Relaxed point defects in Bi2CdO4 (I41/amd)

Each is one defect in a periodic cell, named by the atoms that it adds and removes. Nearby atoms may have rearranged, and its site needn't be the most stable one. Unless it was free, the lattice is the bulk crystal's, which may come from another functional.

One O vacancy (Bi32Cd16O63, charge +2), loosely relaxed in r2SCAN:
111
Lattice="-7.2884 -7.2884 -4.6655 7.2884 -7.2884 4.6655 -14.5768 0 9.331" pbc="T T T"
Bi -7.329 -5.834 -2.606
O -7.194 -7.668 -1.655
O -5.536 -5.307 -1.409
O -4.251 -8.946 -1.259
Bi -2.12 -8.414 -1.27
O -2.106 -6.328 -0.953
O -3.338 -3.52 -0.469
Bi -5.216 -11.041 -0.307
Cd -5.574 -7.452 -0.068
Cd -8.866 -7.446 -0.09
Bi -5.302 -3.76 0.133
O -3.362 -11.161 0.64
O -2.241 -8.072 1.027
O -5.689 -9.468 1.131
O -8.752 -9.44 1.05
O -12.523 -8.03 1.09
O -10.135 -6.108 1.141
Bi -12.241 -5.907 1.069
Bi -2.44 -1.56 1.061
O -2.208 -13.961 1.156
O -4.435 -6.009 1.188
O -4.544 -1.427 1.221
Bi -2.286 -5.956 1.304
O -7.201 -7.097 1.893
Bi -0.004 -8.906 2.002
Bi -14.657 -8.861 2.118
Cd -11.023 -9.312 2.238
Cd -3.655 -12.661 2.33
Cd -3.603 -9.451 2.256
Bi -7.256 -9.069 2.554
O -0.108 -7.053 2.949
O -14.593 -6.997 3.04
Bi -9.464 -6.059 3.33
Bi -5.189 -6.13 3.342
O -1.585 -9.474 3.426
O 1.511 -9.436 3.442
O 2.907 -5.968 3.439
O -11.579 -5.755 3.372
O -2.993 -1.529 3.414
O -5.064 -13.859 3.536
O -1.421 -12.534 3.496
O -13.008 -9.373 3.501
O -9.627 -8.161 3.484
O -3.055 -5.988 3.471
Bi -5.107 -1.396 3.469
O -5.023 -8.228 3.561
O 5.014 -8.074 3.57
Bi 5.007 -5.937 3.64
O -3.915 -11.105 4.103
O -10.593 -10.869 4.447
Bi -2.128 -3.7 4.358
Bi -12.488 -3.592 4.42
Cd -16.301 -7.067 4.492
Cd -1.671 -7.331 4.643
Cd 1.501 -7.339 4.63
Cd -12.934 -7.178 4.55
Bi -12.602 -10.872 4.944
Bi -2.013 -10.95 4.903
O -3.964 -3.637 5.354
O -10.634 -3.545 5.376
O -9.323 -6.618 5.644
Bi -9.597 -13.035 5.7
Bi -9.639 -8.774 5.71
O -9.397 -0.615 5.748
Bi -5.031 -8.759 5.806
O -5.282 -6.653 5.756
O 1.44 -5.31 5.764
O -15.932 -5.158 5.788
O -12.954 -5.234 5.799
O -1.609 -5.25 5.788
Bi -19.425 -8.811 5.867
O -2.916 -8.752 5.861
O -11.731 -8.48 5.868
O -12.997 -2.057 5.912
O -17.695 -7.625 6.12
O -0.173 -7.646 6.539
Bi -7.29 -5.677 6.699
Cd -10.826 -5.366 6.724
O -14.442 -7.55 6.873
Cd -3.777 -5.317 6.86
Cd -10.869 -1.878 6.919
Cd -18.018 -5.247 6.978
Bi -0.074 -5.685 7.23
Bi -14.476 -5.522 7.309
O -7.376 -7.456 7.762
Bi -12.402 -13.211 7.857
O -10.22 -12.855 7.932
O -10.239 -8.83 8.026
Bi -12.4 -8.489 8.049
O -4.405 -8.716 8.077
Bi -2.261 -8.567 8.106
O -5.711 -5.093 8.136
O -9.008 -5.024 8.086
O -2.432 -6.462 8.183
O -12.048 -6.398 8.27
O -8.992 -2.023 8.301
O -12.085 -0.641 8.391
Bi -9.307 -10.835 9.036
Cd -9.105 -7.272 9.195
Cd -5.743 -7.331 9.28
Bi -9.138 -3.705 9.706
O -11.215 -3.296 9.787
O -11.088 -10.953 10.103
O -8.757 -9.178 10.45
O -12.396 -7.978 10.414
O -4.444 -5.992 10.497
Bi -12.202 -5.863 10.508
O -10.06 -5.832 10.59
O -7.008 -6.861 11.385
Cd -10.978 -9.271 11.625
Bi -7.311 -8.849 11.963

One O vacancy (Bi32Cd16O63, charge +3, atomic moments summing to 0.9 μB), loosely relaxed in r2SCAN:
111
Lattice="-7.2884 -7.2884 -4.6655 7.2884 -7.2884 4.6655 -14.5768 0 9.331" pbc="T T T"
Bi -7.341 -5.831 -2.612
O -7.219 -7.666 -1.66
O -5.578 -5.307 -1.371
O -4.252 -8.909 -1.253
Bi -2.12 -8.417 -1.237
O -2.032 -6.322 -0.94
O -3.376 -3.523 -0.452
Bi -5.213 -11.032 -0.328
Cd -8.891 -7.455 -0.124
Cd -5.603 -7.44 -0.064
Bi -5.338 -3.758 0.168
O -3.371 -11.142 0.638
O -8.798 -9.439 1.045
O -2.27 -8.069 1.034
Bi -12.246 -5.865 1.027
O -2.209 -13.967 1.132
O -5.723 -9.472 1.106
O -12.588 -7.993 1.06
O -10.15 -6.141 1.127
Bi -2.449 -1.558 1.083
O -4.448 -6.005 1.193
O -4.556 -1.404 1.197
Bi -2.295 -5.958 1.338
O -7.233 -7.102 1.9
Bi -0.041 -8.92 1.999
Cd -11.043 -9.26 2.133
Bi -14.65 -8.851 2.123
Cd -3.646 -12.651 2.305
Cd -3.633 -9.45 2.251
Cd 3.529 -9.236 2.37
Bi -7.277 -9.082 2.535
O -0.144 -7.056 2.93
O -14.595 -7.015 3.101
Bi -9.451 -6.053 3.295
Bi -5.215 -6.141 3.344
O -1.623 -9.478 3.417
O 2.911 -5.993 3.408
O -11.566 -5.694 3.359
O -3.032 -1.535 3.397
Bi -5.158 -1.364 3.418
O -5.064 -13.828 3.508
O -1.465 -12.524 3.46
O -12.937 -9.373 3.499
O 1.452 -9.439 3.467
O -9.69 -8.159 3.47
O 5.046 -8.091 3.546
O -3.08 -5.997 3.486
O -5.05 -8.246 3.551
Bi 5.016 -5.955 3.61
O -19.237 -7.861 3.744
O -3.939 -11.113 4.148
Bi -2.149 -3.708 4.345
Bi -12.492 -3.581 4.416
Cd -12.868 -7.171 4.514
Cd -16.347 -7.055 4.457
O -10.531 -10.899 4.589
Cd -1.678 -7.337 4.64
Cd 1.478 -7.327 4.606
Bi -2.015 -10.954 4.898
Bi -12.579 -10.872 4.939
O -3.983 -3.655 5.343
O -10.638 -3.531 5.369
Bi -9.565 -12.994 5.635
Bi -9.6 -8.805 5.627
O -9.245 -6.623 5.614
O 1.432 -5.303 5.73
O -9.327 -0.602 5.739
Bi -5.025 -8.791 5.79
O -5.298 -6.683 5.752
O -1.612 -5.258 5.772
O -15.92 -5.158 5.8
O -12.937 -5.248 5.802
Bi -19.387 -8.782 5.872
O -2.909 -8.749 5.861
O -11.665 -8.422 5.899
O -12.991 -2.022 5.917
O -17.649 -7.605 6.145
O -0.157 -7.639 6.559
Bi -7.285 -5.684 6.702
Cd -10.788 -5.383 6.666
Cd -3.786 -5.346 6.813
Cd -10.844 -1.852 6.882
O -14.366 -7.571 6.973
Cd -18.029 -5.258 7.096
Bi -0.064 -5.664 7.208
Bi -14.431 -5.525 7.325
Bi -12.434 -13.199 7.85
O -7.381 -7.447 7.797
O -10.171 -12.642 7.955
O -10.201 -9.053 8.024
Bi -12.435 -8.501 8.02
O -4.394 -8.74 8.078
Bi -2.248 -8.57 8.102
O -9.01 -5.027 8.069
O -2.454 -6.455 8.181
O -5.664 -5.113 8.163
O -11.907 -6.465 8.265
O -9.003 -2.027 8.304
Bi -9.433 -10.849 9.139
Cd -9.157 -7.302 9.13
Cd -5.712 -7.325 9.266
Bi -9.133 -3.71 9.69
O -11.206 -3.302 9.843
O -11.158 -10.971 10.24
O -8.745 -9.172 10.438
O -12.421 -8.002 10.395
O -4.384 -6.062 10.548
Bi -12.175 -5.887 10.491
O -10.037 -5.881 10.576
O -6.988 -6.841 11.48
Bi -7.303 -8.855 11.975

One O vacancy (Bi32Cd16O63, charge +1, atomic moments summing to 0.6 μB), loosely relaxed in r2SCAN:
111
Lattice="-7.2884 -7.2884 -4.6655 7.2884 -7.2884 4.6655 -14.5768 0 9.331" pbc="T T T"
Bi -7.27 -5.838 -2.667
O -7.256 -7.624 -1.583
O -5.528 -5.282 -1.374
Bi -2.181 -8.437 -1.259
O -4.304 -8.864 -1.231
O -2.181 -6.342 -0.975
O -3.324 -3.502 -0.377
Bi -5.195 -10.968 -0.308
Cd -8.953 -7.427 -0.151
Cd -5.624 -7.407 -0.045
Bi -5.312 -3.736 0.144
O -3.37 -11.036 0.691
Bi -2.436 -1.557 1.041
O -2.163 -13.957 1.105
O -8.811 -9.39 1.074
O -5.757 -9.418 1.129
O -12.551 -7.994 1.054
O -2.226 -8.026 1.065
Bi -12.23 -5.868 1.06
O -10.129 -6.106 1.154
O -4.473 -5.986 1.213
O -4.539 -1.345 1.195
Bi -2.331 -5.909 1.263
Bi -0.011 -8.888 2.006
O -7.242 -7.044 2.021
Bi -14.619 -8.873 2.092
Cd -11.033 -9.259 2.167
Cd -3.588 -12.621 2.289
Cd -3.603 -9.392 2.282
Bi -7.3 -9.044 2.574
O -14.571 -7.029 3.05
O -0.066 -7.04 2.976
O -1.485 -12.504 3.449
O -1.571 -9.451 3.447
O 1.538 -9.439 3.418
Bi -9.455 -6.073 3.354
Bi -5.191 -6.1 3.386
O 2.96 -5.889 3.431
O -11.584 -5.766 3.364
O -3.04 -1.573 3.396
Bi -5.16 -1.329 3.388
O -4.993 -13.803 3.521
O -12.949 -9.409 3.473
O -9.67 -8.175 3.507
O 5.005 -8.108 3.542
O -3.046 -5.929 3.471
O -5.005 -8.202 3.569
Bi 5.077 -5.984 3.559
O -3.925 -11.046 4.205
Bi -2.133 -3.687 4.365
Bi -12.491 -3.614 4.389
Cd -12.917 -7.194 4.548
Cd -16.273 -7.129 4.488
O -10.575 -10.921 4.631
Cd -1.638 -7.29 4.625
Cd 1.555 -7.272 4.583
Bi -1.972 -10.979 4.893
Bi -12.619 -10.894 4.96
O -3.955 -3.671 5.383
O -10.646 -3.588 5.368
Bi -9.633 -13.035 5.725
Bi -9.656 -8.805 5.729
O -9.322 -6.634 5.659
O -9.367 -0.637 5.731
Bi -4.977 -8.779 5.786
Bi -19.509 -8.724 5.823
O -5.282 -6.667 5.762
O 1.47 -5.268 5.757
O -15.958 -5.194 5.776
O -12.977 -5.24 5.786
O -1.567 -5.243 5.789
O -2.874 -8.648 5.873
O -11.742 -8.487 5.881
O -13.034 -2.072 5.852
O -17.643 -7.727 6.093
O -0.083 -7.618 6.601
Bi -7.294 -5.694 6.721
Cd -10.833 -5.385 6.733
O -14.45 -7.572 6.861
Cd -3.765 -5.355 6.852
Cd -18.088 -5.346 6.898
Cd -10.833 -1.925 6.873
Bi -0.026 -5.639 7.231
Bi -14.494 -5.548 7.296
Bi -14.6 -1.636 7.284
O -7.359 -7.473 7.785
Bi -12.424 -13.298 7.938
O -10.236 -12.909 7.983
O -10.255 -8.847 8.037
O -4.364 -8.76 8.089
Bi -2.225 -8.551 8.101
Bi -12.414 -8.492 8.066
O -9.002 -5.053 8.089
O -5.682 -5.118 8.146
O -2.422 -6.445 8.198
O -12.075 -6.397 8.258
O -8.945 -2.055 8.261
O -12.043 -0.757 8.293
Bi -9.331 -10.894 9.024
Cd -9.083 -7.319 9.204
Cd -5.709 -7.356 9.281
Bi -9.171 -3.689 9.686
O -11.229 -3.333 9.722
O -11.111 -10.984 10.098
O -8.777 -9.243 10.449
O -12.391 -7.961 10.408
O -4.464 -6.035 10.537
Bi -12.175 -5.83 10.497
O -10.04 -5.898 10.582
O -7.076 -6.918 11.441
Cd -10.986 -9.296 11.601

One Cd vacancy (Bi32Cd15O64, charge -2), loosely relaxed in r2SCAN:
111
Lattice="-7.2884 -7.2884 -4.6655 7.2884 -7.2884 4.6655 -14.5768 0 9.331" pbc="T T T"
Bi -7.282 -5.715 -2.582
O -7.305 -7.576 -1.673
O -4.358 -8.666 -1.242
Bi -2.235 -8.656 -1.226
O -5.725 -5.18 -1.177
O -2.2 -6.543 -1.089
O -3.356 -3.625 -0.542
Bi -5.232 -10.927 -0.274
Cd -8.919 -7.282 0.028
Cd -5.675 -7.308 -0.015
Bi -5.263 -3.633 0.261
O -3.354 -10.959 0.604
O -12.198 -8.111 1.048
O -2.261 -13.829 1.119
O -8.817 -9.403 1.15
O -2.243 -8.059 1.122
Bi -2.319 -1.367 1.143
O -5.765 -12.467 1.16
O -5.729 -9.388 1.168
Bi -2.29 -5.958 1.181
O -4.405 -5.911 1.233
O -4.426 -1.38 1.224
Bi -12.407 -6.028 1.288
O -10.22 -5.898 1.259
O -7.277 -7.007 1.739
Bi 0.002 -8.88 2.061
Cd -10.911 -9.341 2.342
Cd -3.637 -9.336 2.337
Cd -3.676 -12.561 2.354
O -14.367 -6.923 2.548
Bi -7.281 -8.899 2.6
O -0.037 -7.003 2.958
O -2.896 -5.91 3.431
O 2.88 -5.863 3.449
O -2.886 -1.387 3.407
O -1.541 -12.48 3.51
O -13.147 -9.355 3.519
O -1.517 -9.403 3.533
O 1.565 -9.383 3.484
O -9.503 -8.046 3.534
O -11.746 -5.979 3.465
Bi -9.623 -5.945 3.472
Bi -5.009 -5.938 3.491
Bi 4.987 -5.921 3.509
Bi -4.996 -1.371 3.503
O -5.134 -13.845 3.553
O -5.067 -8.047 3.58
O 4.999 -8.039 3.567
O -10.692 -10.893 4.022
O -3.936 -10.923 4.002
Bi -12.594 -3.678 4.424
Bi -2.026 -3.656 4.385
Cd -13.247 -7.301 4.67
Cd -1.618 -7.306 4.676
Cd 1.58 -7.272 4.653
Bi -2.085 -10.951 4.935
Bi -12.569 -10.915 4.914
O -3.925 -3.658 5.226
O -10.694 -3.682 5.255
O -9.516 -6.536 5.748
Bi -19.464 -8.692 5.775
O -11.731 -8.633 5.838
Bi -9.609 -8.644 5.845
O -19.566 -6.566 5.782
O -5.03 -6.498 5.752
O -13.108 -5.242 5.818
O -1.55 -5.182 5.824
O -13.063 -2.137 5.849
O -9.521 -0.749 5.757
O -11.681 -13.193 5.904
Bi -9.557 -13.219 5.906
O -17.379 -8.865 5.918
O -2.933 -8.676 5.91
Bi -5.059 -8.6 5.883
O -16.087 -4.963 6.084
O -0.035 -7.573 6.396
Bi -7.295 -1.626 6.613
Bi -7.322 -5.667 6.721
O -14.336 -7.659 6.786
Cd -18.185 -5.259 7.011
Cd -10.886 -5.207 6.982
Cd -3.648 -5.228 6.995
Cd -10.925 -2.042 6.987
Bi -0.002 -5.687 7.275
Bi -14.567 -5.667 7.377
O -7.213 -7.596 7.499
O -8.833 -2.357 7.88
O -10.186 -8.694 8.021
Bi -12.365 -8.56 8.045
O -10.141 -13.003 8.083
O -4.431 -8.665 8.118
Bi -2.313 -8.609 8.143
Bi -12.227 -13.207 8.207
O -2.261 -6.514 8.216
O -8.829 -5.296 8.192
O -5.766 -5.171 8.157
O -12.253 -0.751 8.226
O -12.15 -6.472 8.272
O -11.179 -3.647 8.788
Bi -9.291 -11.004 9.109
Cd -8.927 -7.306 9.29
Cd -5.711 -7.267 9.351
Bi -9.24 -3.574 9.555
O -11.19 -10.959 9.964
O -12.416 -8.002 10.433
O -8.867 -9.285 10.469
Bi -12.238 -5.893 10.458
O -10.139 -5.9 10.614
O -7.273 -6.986 11.066
Cd -10.964 -9.324 11.611
Bi -7.345 -8.877 11.913

One Cd vacancy (Bi32Cd15O64, charge -1, atomic moments summing to 0.9 μB), loosely relaxed in r2SCAN:
111
Lattice="-7.2884 -7.2884 -4.6655 7.2884 -7.2884 4.6655 -14.5768 0 9.331" pbc="T T T"
Bi -7.299 -5.709 -2.58
Cd -3.635 -5.25 -2.259
O -7.303 -7.571 -1.673
O -4.36 -8.631 -1.275
Bi -2.236 -8.648 -1.225
O -5.747 -5.167 -1.174
O -2.159 -6.524 -1.105
O -3.395 -3.58 -0.519
Bi -5.256 -10.934 -0.307
Cd -8.921 -7.297 0.017
Cd -5.686 -7.304 -0.022
Bi -5.304 -3.621 0.28
O -3.366 -10.994 0.541
O -12.191 -8.103 1.046
O -2.299 -13.83 1.131
O -5.788 -12.465 1.142
O -8.803 -9.4 1.118
O -5.716 -9.388 1.147
O -2.297 -8.061 1.101
Bi -2.354 -1.375 1.139
Bi -2.303 -5.965 1.235
O -4.431 -5.907 1.225
O -4.463 -1.366 1.22
Bi -12.401 -6.025 1.31
O -10.204 -5.925 1.266
O -7.278 -7.02 1.787
Bi -0.035 -8.875 2.053
Cd -10.913 -9.37 2.334
Cd -3.657 -9.361 2.324
Cd -3.705 -12.575 2.355
Cd 3.56 -9.228 2.377
Bi -7.263 -8.941 2.586
O -14.283 -6.939 2.621
O -0.122 -6.99 2.933
Bi -9.573 -5.967 3.444
O -2.957 -5.926 3.433
O 2.837 -5.867 3.427
O -2.916 -1.39 3.404
O -1.547 -12.487 3.512
O -13.077 -9.38 3.526
O -1.569 -9.406 3.512
O 1.488 -9.352 3.521
O -9.535 -8.081 3.535
Bi -5.08 -5.982 3.451
O -11.699 -5.937 3.483
Bi -5.026 -1.363 3.503
O -5.182 -13.839 3.553
O -5.105 -8.086 3.574
O 5.008 -8.014 3.576
Bi 4.943 -5.882 3.557
O -3.955 -10.953 3.983
O -10.64 -10.916 4.117
Bi -12.586 -3.706 4.438
Bi -2.058 -3.649 4.373
Cd 1.523 -7.262 4.645
Cd -13.179 -7.305 4.671
Cd -1.66 -7.305 4.669
Bi -2.104 -10.952 4.92
Bi -12.561 -10.93 4.923
O -10.679 -3.687 5.261
O -3.937 -3.637 5.265
Bi -9.546 -13.171 5.749
O -19.538 -6.518 5.734
O -5.073 -6.521 5.741
O -9.421 -0.72 5.742
Bi -9.58 -8.704 5.762
Bi -19.432 -8.645 5.764
O -9.431 -6.588 5.756
O -13.087 -5.279 5.835
O -1.572 -5.177 5.809
O -11.647 -13.296 5.908
O -17.352 -8.852 5.905
O -2.957 -8.675 5.908
O -11.689 -8.596 5.882
Bi -5.09 -8.618 5.901
O -13.037 -2.163 5.885
O -16.092 -4.998 6.053
O -0.087 -7.569 6.403
Bi -7.262 -1.617 6.621
Bi -7.307 -5.681 6.724
O -14.287 -7.686 6.864
Cd -10.833 -5.221 6.95
Cd -10.862 -2.04 6.95
Cd -3.675 -5.228 6.951
Bi -0.017 -5.673 7.258
Bi -14.566 -5.676 7.379
O -7.176 -7.606 7.528
O -8.798 -2.369 7.884
O -10.208 -12.594 7.955
Bi -12.383 -8.602 8.049
Bi -12.282 -13.18 8.132
O -10.126 -8.941 8.058
O -4.419 -8.72 8.123
Bi -2.297 -8.628 8.105
O -2.33 -6.518 8.192
O -8.807 -5.32 8.21
O -5.72 -5.173 8.162
O -12.143 -0.706 8.192
O -11.969 -6.556 8.269
O -11.162 -3.67 8.771
Bi -9.422 -10.894 9.202
Cd -8.916 -7.312 9.279
Cd -5.693 -7.306 9.327
Bi -9.235 -3.578 9.558
O -11.243 -10.869 10.144
O -12.475 -7.993 10.432
Bi -12.205 -5.885 10.41
O -8.815 -9.232 10.505
O -10.118 -5.943 10.632
O -7.172 -6.96 11.096
Bi -7.262 -8.838 11.957

One Bi vacancy (Bi31Cd16O64, charge -3), loosely relaxed in r2SCAN:
111
Lattice="-7.2884 -7.2884 -4.6655 7.2884 -7.2884 4.6655 -14.5768 0 9.331" pbc="T T T"
Cd -3.685 -5.219 -2.342
O -7.127 -7.52 -1.956
O -4.47 -8.61 -1.181
Bi -2.348 -8.644 -1.175
O -2.292 -6.54 -1.104
O -5.819 -5.134 -1.127
O -3.353 -3.711 -0.702
Bi -5.27 -10.948 -0.258
Cd -9.048 -7.243 -0.002
Cd -5.77 -7.194 0.016
Bi -5.168 -3.506 0.314
O -3.39 -10.883 0.625
O -4.232 -1.544 0.996
O -2.242 -13.811 1.065
O -5.702 -12.496 1.144
O -5.848 -9.411 1.148
O -2.281 -8.047 1.085
Bi -12.388 -5.876 1.082
O -8.959 -9.386 1.224
Bi -2.318 -5.936 1.166
O -12.562 -7.925 1.327
O -4.425 -5.861 1.264
O -10.252 -5.813 1.278
Bi -2.187 -1.367 1.301
O -7.402 -7.012 1.646
Bi 0.014 -12.846 2.043
Bi 0.036 -8.862 2.023
Bi -14.546 -8.858 2.054
Cd -11.076 -9.295 2.237
Cd -3.66 -9.308 2.318
Cd -3.648 -12.581 2.363
Bi -7.19 -13.01 2.618
Bi -7.374 -8.878 2.568
O 0.037 -6.944 2.799
O -14.711 -7.038 3.063
O 5.18 -8.012 3.434
O -2.874 -5.964 3.414
O 2.916 -5.905 3.421
O -2.588 -1.441 3.369
O -1.589 -12.46 3.486
O -13.074 -9.455 3.533
O -1.481 -9.352 3.473
O 1.544 -9.353 3.467
O -9.654 -8.041 3.55
O -5.083 -8.029 3.519
Bi -9.642 -5.916 3.523
Bi 5.035 -5.946 3.49
O -11.711 -5.851 3.587
Bi -4.965 -5.903 3.576
O -5.121 -13.48 3.664
O -10.63 -10.897 4.182
O -3.887 -10.678 4.184
Bi -12.535 -3.709 4.411
Bi -2.098 -3.549 4.374
Cd -1.491 -7.195 4.646
Cd -16.281 -7.334 4.693
Cd -13.047 -7.303 4.674
Cd 1.717 -7.336 4.742
Bi -12.557 -10.989 4.941
Bi -1.959 -10.862 4.931
O -10.647 -3.721 5.3
O -3.956 -3.735 5.309
Bi -9.642 -8.707 5.743
Bi -4.888 -8.739 5.714
O -19.629 -6.436 5.72
Bi -9.576 -13.261 5.837
O -9.486 -6.583 5.793
O -4.969 -6.596 5.755
O -16.163 -5.205 5.845
O -1.472 -5.111 5.821
O -9.546 -0.789 5.759
O -11.687 -13.256 5.871
O -17.573 -8.677 5.945
O -11.74 -8.674 5.917
O -2.785 -8.645 5.892
O -13.097 -5.21 5.873
O -12.974 -2.127 5.852
Bi -19.726 -8.533 5.959
O 0.013 -7.55 6.291
O -14.654 -7.611 6.445
Bi -7.245 -5.739 6.746
Cd -10.921 -5.319 6.996
Cd -3.555 -5.234 6.976
Cd -10.939 -2.099 7.021
Bi -14.631 -5.715 7.29
Bi -14.555 -1.623 7.276
O -7.245 -7.6 7.658
Bi -12.339 -13.266 8.088
O -10.222 -13.174 8.083
O -4.348 -8.811 8.06
O -10.144 -8.727 8.07
Bi -2.251 -8.654 8.147
O -5.656 -5.218 8.132
Bi -12.246 -8.699 8.209
O -12.331 -6.581 8.235
O -8.756 -5.197 8.188
O -8.907 -2.142 8.162
O -2.281 -6.552 8.25
O -12.352 -0.781 8.266
O -11.234 -3.782 8.728
Bi -9.314 -10.957 9.043
Cd -5.623 -7.381 9.285
Cd -8.845 -7.324 9.332
Bi -9.351 -3.661 9.593
O -11.207 -10.863 9.89
O -8.761 -9.416 10.45
O -12.261 -8.065 10.43
Bi -12.258 -5.946 10.482
O -10.142 -5.934 10.54
O -7.186 -7.021 11.063
Cd -10.864 -9.32 11.693

One Bi vacancy (Bi31Cd16O64, charge -2, atomic moments summing to 0.9 μB), loosely relaxed in r2SCAN:
111
Lattice="-7.2884 -7.2884 -4.6655 7.2884 -7.2884 4.6655 -14.5768 0 9.331" pbc="T T T"
Cd -3.695 -5.208 -2.346
O -7.151 -7.546 -1.898
O -4.451 -8.627 -1.177
Bi -2.328 -8.628 -1.189
O -2.292 -6.523 -1.107
O -5.814 -5.146 -1.126
O -3.354 -3.708 -0.681
Bi -5.261 -10.951 -0.255
Cd -9.028 -7.279 -0.016
Cd -5.748 -7.209 0.025
Bi -5.189 -3.519 0.311
O -3.386 -10.907 0.637
O -4.265 -1.53 0.996
O -2.275 -13.84 1.084
O -5.661 -12.537 1.138
O -2.266 -8.033 1.089
O -5.836 -9.425 1.167
O -8.954 -9.326 1.226
Bi -12.415 -5.902 1.191
Bi -2.309 -5.921 1.153
Bi -2.222 -1.396 1.221
O -12.538 -7.95 1.321
O -10.281 -5.853 1.252
O -4.411 -5.871 1.278
O -7.376 -7.002 1.654
Bi 0.025 -8.882 2.01
Bi 0.002 -12.888 2.064
Bi -14.544 -8.873 2.05
Cd -11.063 -9.288 2.294
Cd -3.65 -9.316 2.312
Cd -3.67 -12.581 2.377
Bi -7.356 -8.861 2.583
O 0.033 -6.977 2.828
O -14.703 -7.021 3.013
O 1.546 -9.389 3.44
O -2.848 -5.88 3.445
O 2.917 -5.888 3.407
O -2.63 -1.53 3.356
O -1.614 -12.516 3.498
O -1.491 -9.406 3.45
O -5.042 -8.009 3.527
O 5.158 -8.024 3.459
Bi -9.651 -5.911 3.532
Bi 5.03 -5.946 3.498
O -13.096 -9.439 3.556
O -9.635 -8.032 3.565
O -11.735 -5.869 3.555
Bi -4.95 -5.885 3.578
O -5.223 -13.541 3.676
O -3.908 -10.742 4.141
O -10.636 -10.89 4.168
Bi -12.544 -3.688 4.406
Bi -2.113 -3.502 4.404
Cd -1.523 -7.235 4.608
Cd 1.71 -7.35 4.656
Cd -16.268 -7.319 4.684
Cd -13.056 -7.305 4.692
Bi -1.995 -10.903 4.922
Bi -12.552 -10.976 4.958
O -10.645 -3.716 5.261
O -3.934 -3.732 5.376
Bi -4.895 -8.708 5.728
O -19.642 -6.445 5.728
O -9.57 -0.792 5.743
Bi -9.634 -8.685 5.762
O -9.512 -6.556 5.778
O -4.947 -6.572 5.769
O -16.166 -5.186 5.836
O -12.974 -2.115 5.846
Bi -9.562 -13.266 5.867
O -11.678 -13.244 5.869
O -17.562 -8.666 5.942
O -11.736 -8.679 5.918
O -2.792 -8.657 5.878
O -13.091 -5.194 5.863
O -1.374 -5.032 5.851
Bi -19.709 -8.543 5.956
O 0.007 -7.599 6.216
O -14.665 -7.589 6.434
Bi -7.235 -5.714 6.745
Cd -10.929 -5.297 6.995
Cd -3.546 -5.239 7.026
Cd -10.94 -2.095 7.02
Bi 0.134 -5.809 7.233
Bi -14.636 -5.691 7.281
Bi -14.553 -1.627 7.273
O -7.245 -7.583 7.644
Bi -12.346 -13.269 8.089
O -10.223 -13.189 8.082
O -4.35 -8.764 8.056
O -10.148 -8.694 8.077
O -5.666 -5.205 8.146
Bi -12.251 -8.684 8.216
Bi -2.252 -8.666 8.153
O -12.336 -6.564 8.231
O -2.183 -6.549 8.226
O -8.76 -5.184 8.179
O -8.9 -2.119 8.159
O -12.358 -0.786 8.268
O -11.224 -3.757 8.723
Bi -9.318 -10.938 9.037
Cd -5.635 -7.36 9.295
Cd -8.84 -7.303 9.331
Bi -9.338 -3.646 9.589
O -11.212 -10.854 9.883
O -8.764 -9.401 10.444
O -12.259 -8.047 10.432
Bi -12.247 -5.928 10.47
O -10.13 -5.918 10.55
O -7.191 -7.016 11.081
Cd -10.872 -9.324 11.679
